Relaxed structures from a DFT study of these cases:
- dicarbonyl(cyclopentadienyl)(ethyl)ruthenium adsorbed on amorphous Ta2O5 with 4.7 OH per nm²
- the reaction O-H* + RuCpEt(CO)2 → O-Ru(C5H5)(CO)2* + C2H6 (RuCpEt(CO)2 = dicarbonyl(cyclopentadienyl)(ethyl)ruthenium) on amorphous Ta2O5 with 4.7 OH per nm²
- the reaction O-H* + RuCpEt(CO)2 → O-RuEt(CO)2* + CpH (RuCpEt(CO)2 = dicarbonyl(cyclopentadienyl)(ethyl)ruthenium) on amorphous Ta2O5 with 4.7 OH per nm²
- the reaction RuCpEt(CO)2 → Ru(C5H5)Et(CO)* + CO (RuCpEt(CO)2 = dicarbonyl(cyclopentadienyl)(ethyl)ruthenium) on amorphous Ta2O5 with 4.7 OH per nm²

They can include metastable forms and reference structures, such as a clean host or a free molecule. Learned potentials proposed many of the starting structures, and made any amorphous part.

A slab (C7H16O68RuTa24), relaxed in r2SCAN+rVV10 with the first 49 atoms held:
116
Lattice="11.1278 0 0 -0.443 11.4116 0 0 0 35" pbc="T T F"
H 3.724 9.519 6
H 2.882 7.387 6.176
O 2.842 9.295 6.318
O 2.924 6.495 6.567
H 0.595 9.244 6.573
H 1.854 0.684 7.546
O 0.745 9.534 7.479
H 6.773 5.905 7.679
O 9.882 7.999 7.74
O 7.698 6.181 7.752
O 4.599 10.292 7.785
O 2.536 0.328 8.125
O 4.84 5.154 8.054
Ta 2.679 9.712 8.248
Ta 3.183 6.081 8.387
O 7.596 0.341 8.471
O 9.711 10.951 8.577
H 5.228 4.592 8.747
O 1.61 5.16 8.701
O 10.525 2.332 8.774
O 10.202 5.142 8.752
Ta 9.133 6.652 8.841
O 3.209 7.957 8.753
Ta 5.841 0.005 9.033
O 1.934 2.64 8.963
Ta 10.502 9.309 9.037
O 4.866 1.625 9.154
Ta 9.224 1.087 9.33
Ta 0.372 3.85 9.551
O 7.918 2.576 9.663
O 1.227 9.526 9.707
Ta 3.028 1.444 9.814
O 8.508 8.423 9.819
O 3.427 10.754 9.916
O -0.254 7.551 10.129
O 3.652 5.792 10.381
O 8.093 5.994 10.474
O 5.946 4.169 10.618
O 5.814 10.594 10.649
Ta 7.89 4.029 10.814
O 9.86 3.814 10.904
O 9.649 0.663 11.041
O 5.704 8.032 10.97
O 10.435 9.963 11.014
O 1.763 1.004 11.234
O 3.557 2.826 11.165
O 1.224 3.877 11.188
Ta 7.494 7.897 11.373
O 2.809 8.551 11.393
Ta 0.81 8.426 11.542
Ta 4.325 4.611 11.553
Ta 4.383 9.507 11.608
Ta -0.207 11.398 12.216
O 1.217 6.761 12.398
O 7.692 9.392 12.47
O 3.803 11.211 12.509
O -0.028 2.022 12.577
O 8.019 3.507 12.587
Ta 1.964 2.717 12.72
O 10.19 8.089 12.689
O 0.969 9.969 12.75
O 2.912 4.607 12.945
O 5.367 5.5 12.9
Ta 10.05 3.59 12.963
O 9.976 5.425 12.994
O 7.683 6.799 12.992
O 4.813 8.978 13.341
O 3.601 2.313 13.673
O 9.683 11.128 13.684
O 1.675 0.878 13.779
O 0.799 3.916 13.85
Ta 1.738 5.849 14.015
Ta 3.552 0.41 14.084
Ta 9.639 7.022 14.064
O 3.059 7.156 14.226
Ta 8.165 10.183 14.185
O 6.637 11.282 14.19
Ta 6.484 5.944 14.333
O 9.416 3.154 14.745
O 0.143 6.702 14.911
O 8.618 8.467 14.926
O 2.924 10.086 15.001
Ta 4.004 8.54 15.143
O 8.338 5.675 15.15
O 6.306 4.272 15.271
O 5.642 7.221 15.289
H 0.378 10.157 15.345
O 4.887 0.798 15.456
H 10.784 1.148 15.685
O 2.318 5.284 15.825
Ta 8.045 3.77 15.872
Ta 6.61 0.325 16.075
O 5.436 9.666 16.129
O 7.975 10.731 16.136
O 7.439 2.024 16.303
H 1.875 4.569 16.288
C 0.194 10.647 16.288
C 0.069 0.534 16.473
H 6.131 9.08 16.454
H 2.936 6.918 16.752
O 3.269 7.836 16.766
O 8.67 4.283 17.58
C 0.554 10.153 17.577
Ru 9.473 10.388 17.566
C 9.214 8.546 17.667
C 0.056 0.839 17.85
H 8.856 5.201 17.809
O 9.154 7.406 17.81
H 1.042 9.207 17.766
O 6.293 0.133 17.957
H 10.804 1.745 18.297
H 5.385 10.823 18.384
C 0.174 11.123 18.55
C 8.395 10.637 19.085
H 0.332 11.051 19.615
O 7.896 10.778 20.106

A slab (C4H16O68RuTa24), relaxed in r2SCAN+rVV10 with the first 49 atoms held:
113
Lattice="11.1278 0 0 -0.443 11.4116 0 0 0 35" pbc="T T F"
H 3.724 9.519 6
H 2.882 7.387 6.176
O 2.842 9.295 6.318
O 2.924 6.495 6.567
H 0.595 9.244 6.573
H 1.854 0.684 7.546
O 0.745 9.534 7.479
H 6.773 5.905 7.679
O 9.882 7.999 7.74
O 7.698 6.181 7.752
O 4.599 10.291 7.785
O 2.536 0.328 8.125
O 4.84 5.154 8.054
Ta 2.679 9.712 8.248
Ta 3.183 6.081 8.387
O 7.596 0.341 8.471
O 9.711 10.951 8.577
H 5.228 4.593 8.747
O 1.61 5.16 8.701
O 10.525 2.332 8.774
O 10.202 5.142 8.752
Ta 9.133 6.652 8.841
O 3.209 7.957 8.753
Ta 5.841 0.005 9.033
O 1.934 2.64 8.963
Ta 10.502 9.309 9.037
O 4.866 1.625 9.154
Ta 9.224 1.087 9.33
Ta 0.371 3.85 9.551
O 7.918 2.576 9.663
O 1.227 9.525 9.707
Ta 3.028 1.444 9.814
O 8.508 8.423 9.819
O 3.427 10.754 9.916
O -0.254 7.551 10.129
O 3.652 5.793 10.381
O 8.093 5.995 10.474
O 5.946 4.169 10.618
O 5.814 10.594 10.649
Ta 7.89 4.029 10.814
O 9.86 3.814 10.904
O 9.649 0.663 11.041
O 5.704 8.032 10.97
O 10.435 9.963 11.014
O 1.763 1.004 11.234
O 3.557 2.826 11.165
O 1.224 3.877 11.188
Ta 7.494 7.897 11.373
O 2.809 8.551 11.393
Ta 0.81 8.43 11.541
Ta 4.328 4.611 11.551
Ta 4.377 9.511 11.611
Ta -0.211 11.405 12.219
O 1.221 6.757 12.394
O 7.694 9.407 12.472
O 3.766 11.201 12.514
O -0.044 2.032 12.56
O 8.008 3.508 12.588
Ta 1.949 2.716 12.713
O 10.192 8.095 12.693
O 0.988 9.98 12.727
O 2.917 4.598 12.947
O 5.37 5.505 12.894
Ta 10.034 3.589 12.985
O 9.966 5.428 12.987
O 7.69 6.824 12.996
O 4.815 8.993 13.346
O 3.563 2.282 13.685
O 9.691 11.112 13.691
O 1.62 0.869 13.769
O 0.795 3.919 13.847
Ta 1.739 5.839 14.005
Ta 3.468 0.368 14.081
Ta 9.642 7.021 14.065
O 3.045 7.162 14.233
Ta 8.187 10.161 14.164
O 6.692 11.308 14.244
Ta 6.479 5.958 14.336
O 9.412 3.182 14.764
O 0.144 6.672 14.904
O 8.665 8.491 14.966
O 2.887 10.062 15.013
O 8.331 5.697 15.144
Ta 3.996 8.535 15.148
O 6.276 4.328 15.32
O 5.661 7.259 15.275
O 4.809 0.785 15.469
O 2.341 5.251 15.809
Ta 8.025 3.782 15.891
Ta 6.52 0.349 16.068
O 5.4 9.698 16.142
O 7.352 2.036 16.24
H 2.052 4.405 16.159
O 7.985 10.744 16.176
H 6.041 9.115 16.57
H 3.022 6.864 16.758
O 3.351 7.781 16.782
H 8.293 10.209 16.911
H 10.567 6.277 17.098
O 8.585 4.27 17.585
O 6.353 0.15 17.972
O 7.445 8.298 17.964
C 10.606 6.388 18.183
C 7.929 7.299 18.295
H 1.388 5.472 18.375
H -0.275 7.414 18.441
H 5.53 10.804 18.419
H 0.073 4.346 18.648
C 0.394 5.377 18.83
Ru 8.73 5.791 18.819
H 0.508 5.531 19.904
C 8.963 6.691 20.412
O 9.115 7.228 21.417

A slab (C4H16O68RuTa24), relaxed in r2SCAN+rVV10 with the first 49 atoms held:
113
Lattice="11.1278 0 0 -0.443 11.4116 0 0 0 35" pbc="T T F"
H 3.724 9.519 6
H 2.882 7.387 6.176
O 2.842 9.295 6.318
O 2.924 6.495 6.567
H 0.595 9.244 6.573
H 1.854 0.684 7.546
O 0.745 9.534 7.479
H 6.773 5.905 7.679
O 9.882 7.999 7.74
O 7.698 6.181 7.752
O 4.599 10.292 7.785
O 2.536 0.328 8.125
O 4.84 5.154 8.054
Ta 2.679 9.712 8.248
Ta 3.183 6.081 8.387
O 7.596 0.341 8.471
O 9.711 10.951 8.577
H 5.228 4.592 8.747
O 1.61 5.16 8.701
O 10.525 2.332 8.774
O 10.202 5.142 8.752
Ta 9.133 6.652 8.841
O 3.209 7.957 8.753
Ta 5.841 0.005 9.033
O 1.934 2.64 8.963
Ta 10.502 9.309 9.037
O 4.866 1.625 9.154
Ta 9.224 1.087 9.33
Ta 0.372 3.85 9.551
O 7.918 2.576 9.663
O 1.227 9.526 9.707
Ta 3.028 1.444 9.814
O 8.508 8.423 9.819
O 3.427 10.754 9.916
O -0.254 7.551 10.129
O 3.652 5.792 10.381
O 8.093 5.994 10.474
O 5.946 4.169 10.618
O 5.814 10.594 10.649
Ta 7.89 4.029 10.814
O 9.86 3.814 10.904
O 9.649 0.663 11.041
O 5.704 8.032 10.97
O 10.435 9.963 11.014
O 1.763 1.004 11.234
O 3.557 2.826 11.165
O 1.224 3.877 11.188
Ta 7.494 7.897 11.373
O 2.809 8.551 11.393
Ta 0.817 8.429 11.538
Ta 4.329 4.61 11.552
Ta 4.378 9.518 11.609
Ta -0.21 11.404 12.218
O 1.224 6.741 12.377
O 7.707 9.408 12.466
O 3.762 11.216 12.506
O -0.051 2.027 12.557
O 8 3.509 12.587
Ta 1.941 2.714 12.714
O 10.221 8.095 12.716
O 0.995 9.982 12.72
O 5.381 5.493 12.897
Ta 10.03 3.585 12.987
O 2.924 4.599 12.964
O 9.956 5.43 12.985
O 7.698 6.831 12.999
O 4.827 9.02 13.341
O 3.55 2.293 13.707
O 9.698 11.108 13.696
O 1.618 0.87 13.761
O 0.781 3.925 13.815
Ta 1.731 5.842 13.996
Ta 3.467 0.371 14.079
Ta 9.648 7.013 14.069
O 3.032 7.207 14.172
Ta 8.192 10.157 14.162
O 6.702 11.306 14.243
Ta 6.483 5.96 14.34
O 9.411 3.183 14.762
O 0.161 6.646 14.918
O 8.666 8.482 14.959
O 2.875 10.073 15.012
O 8.332 5.696 15.144
Ta 3.976 8.536 15.129
O 5.641 7.259 15.261
O 6.261 4.351 15.352
O 4.813 0.782 15.463
O 2.349 5.222 15.793
Ta 8.026 3.78 15.901
H 3.057 4.573 15.861
Ta 6.521 0.342 16.067
O 5.394 9.689 16.141
O 7.343 2.031 16.237
O 7.981 10.723 16.179
H 6.052 9.091 16.519
H 2.965 6.855 16.7
O 3.314 7.766 16.747
H 8.295 10.182 16.909
H -0.162 5.866 16.964
O 8.616 4.251 17.565
O 7.746 8.083 17.923
O 6.345 0.145 17.972
H 0.579 3.863 18.005
C -0.079 5.925 18.045
H 0.478 6.805 18.35
C 8.278 7.122 18.276
H 5.504 10.797 18.402
C 0.31 4.637 18.724
Ru 9.192 5.664 18.857
H 10.584 4.155 19.29
H 1.08 4.764 19.483
C 9.665 6.68 20.326
O 9.954 7.303 21.248

A slab (C8H22O67RuTa24), relaxed in r2SCAN+rVV10 with the first 49 atoms held:
122
Lattice="11.1278 0 0 -0.443 11.4116 0 0 0 35" pbc="T T F"
H 3.724 9.519 6
H 2.882 7.387 6.176
O 2.842 9.295 6.318
O 2.924 6.495 6.567
H 0.595 9.244 6.573
H 1.854 0.684 7.546
O 0.745 9.534 7.479
H 6.773 5.905 7.679
O 9.882 7.999 7.74
O 7.698 6.181 7.752
O 4.599 10.292 7.785
O 2.536 0.328 8.125
O 4.84 5.154 8.054
Ta 2.679 9.712 8.248
Ta 3.183 6.081 8.387
O 7.596 0.341 8.471
O 9.711 10.951 8.577
H 5.228 4.592 8.747
O 1.61 5.16 8.701
O 10.525 2.332 8.774
O 10.202 5.142 8.752
Ta 9.133 6.652 8.841
O 3.209 7.957 8.753
Ta 5.841 0.005 9.033
O 1.934 2.64 8.963
Ta 10.502 9.309 9.037
O 4.866 1.625 9.154
Ta 9.224 1.087 9.33
Ta 0.372 3.85 9.551
O 7.918 2.576 9.663
O 1.227 9.526 9.707
Ta 3.028 1.444 9.814
O 8.508 8.423 9.819
O 3.427 10.754 9.916
O -0.254 7.551 10.128
O 3.652 5.792 10.381
O 8.093 5.994 10.474
O 5.946 4.169 10.618
O 5.814 10.594 10.649
Ta 7.89 4.029 10.814
O 9.86 3.814 10.904
O 9.649 0.663 11.041
O 5.704 8.032 10.97
O 10.435 9.963 11.014
O 1.763 1.004 11.234
O 3.557 2.826 11.165
O 1.224 3.877 11.188
Ta 7.494 7.897 11.373
O 2.809 8.551 11.393
Ta 4.33 4.615 11.55
Ta 0.809 8.424 11.552
Ta 4.352 9.548 11.647
Ta -0.187 11.406 12.197
O 1.24 6.76 12.419
O 7.715 9.413 12.446
O -0.049 2.036 12.539
O 8.008 3.51 12.583
Ta 1.954 2.71 12.713
O 10.225 8.11 12.737
O 1 9.974 12.72
O 3.689 11.126 12.678
O 2.927 4.599 12.945
O 5.378 5.502 12.896
Ta 10.046 3.591 12.963
O 9.962 5.435 12.951
O 7.705 6.812 12.995
O 4.834 8.979 13.378
O 1.627 0.887 13.69
O 9.776 11.086 13.697
O 3.548 2.306 13.767
O 0.796 3.918 13.834
Ta 1.754 5.822 14.026
Ta 9.663 6.989 14.074
Ta 8.275 10.129 14.131
O 6.835 11.355 14.209
Ta 3.432 0.433 14.253
Ta 6.514 5.928 14.322
O 3.018 7.204 14.286
O 9.396 3.189 14.729
O 0.142 6.572 14.927
O 8.645 8.443 14.944
O 8.354 5.678 15.165
Ta 4.067 8.503 15.161
O 2.9 10.043 15.194
O 6.323 4.265 15.274
O 5.697 7.223 15.269
O 4.974 0.799 15.446
H 0.074 9.431 15.5
O 2.423 5.224 15.791
Ta 8.056 3.761 15.89
Ta 6.665 0.307 16.027
O 0.047 1.318 16.055
O 5.491 9.72 16.147
O 8.122 10.717 16.115
C 0.927 0.58 16.218
H 2.099 4.409 16.185
O 7.445 2.025 16.316
H 1.204 8.426 16.403
C 0.515 9.267 16.487
H 6.048 9.171 16.712
H 3.204 6.816 16.822
O 3.535 7.733 16.835
H 8.477 10.191 16.838
Ru 1.788 10.924 16.902
H 9.881 8.181 17.159
C 10.578 8.947 17.521
O 8.629 4.273 17.622
H 8.978 5.14 17.845
H 9.993 9.832 17.796
O 6.701 0.031 17.96
H 4.454 1.31 18.058
C 3.701 0.599 18.35
H 4.367 10.084 18.403
H 7.217 0.636 18.499
H -0.116 8.576 18.452
C 2.336 0.883 18.605
H 1.865 1.853 18.555
C 3.444 10.616 18.556
C 2.224 10.039 18.962
C 1.237 11.073 18.985
H 2.069 8.993 19.174
H 0.211 10.98 19.302
